Relaxed structures: TlNbOF4

In TlNbOF4, one Nb atom in 4 was replaced by Ge or Zr. All runs used one cell of 28 atoms, in which the atoms and the lattice relaxed.

Ge substituting for Nb in TlNbOF4 (C2), 1 in 4, spin-polarized, relaxed in PBEsol:
28
Lattice="0 -7.8318 0 4.3016 -3.9159 -6.4253 7.6595 3.9159 5.1181" pbc="T T T"
F 6.578 -7.636 -4.896
F 3.351 -9.699 -4.738
O 2.151 -7.763 -3.213
Nb 2.151 -5.975 -3.213
O 2.151 -3.847 -3.213
Nb 2.151 -2.059 -3.213
F 9.617 -4.043 -2.855
F 7.108 -3.833 -2.362
F 7.062 -7.889 -2.254
F 3.811 -5.748 -2.28
F 3.645 -1.831 -2.033
F 1.197 -5.783 -1.522
Tl 6.074 -5.799 -0.793
Tl 5.887 -1.883 -0.514
Tl 0.167 0.073 0.111
F 10.764 -1.868 0.215
F 8.316 -5.747 0.726
F 4.899 -3.973 0.947
F 8.15 -1.832 0.973
F 4.853 0.083 1.054
F 2.344 -0.127 1.548
Nb 3.83 -4.108 2.559
O 3.83 -1.906 2.559
Ge 3.83 0.013 2.559
O 3.83 1.92 2.559
F 8.61 2.048 3.431
F 5.383 -3.72 3.589
Tl 7.493 0.073 5.007

Zr substituting for Nb in TlNbOF4 (C2), 1 in 4, spin-polarized, relaxed in PBEsol:
28
Lattice="0 -7.9046 0 4.2165 -3.9523 -6.2984 7.6015 3.9523 5.0804" pbc="T T T"
F 3.201 -9.857 -4.741
F 3.215 -5.905 -4.732
O 2.108 -7.901 -3.149
Nb 2.108 -6.119 -3.149
O 2.108 -3.948 -3.149
Nb 2.108 -2.166 -3.149
F 9.611 -7.809 -2.671
F 9.672 -3.836 -2.634
F 6.896 -7.823 -2.112
F 3.671 -5.868 -2.058
F 3.68 -1.916 -2.07
F 6.854 -3.887 -2.043
Tl 5.9 -5.856 -0.595
Tl 5.918 -1.904 -0.623
Tl 0.04 0.019 0.027
F 8.147 -1.916 0.84
F 4.964 0.066 0.826
F 8.138 -5.869 0.852
F 4.922 -3.87 0.894
F 2.146 0.117 1.416
F 2.207 -3.856 1.453
O 3.801 -5.768 2.54
Nb 3.801 -3.895 2.54
O 3.801 -1.975 2.54
Zr 3.801 0.049 2.54
F 8.603 -1.952 3.514
F 8.617 2 3.523
Tl 7.561 0.019 5.053
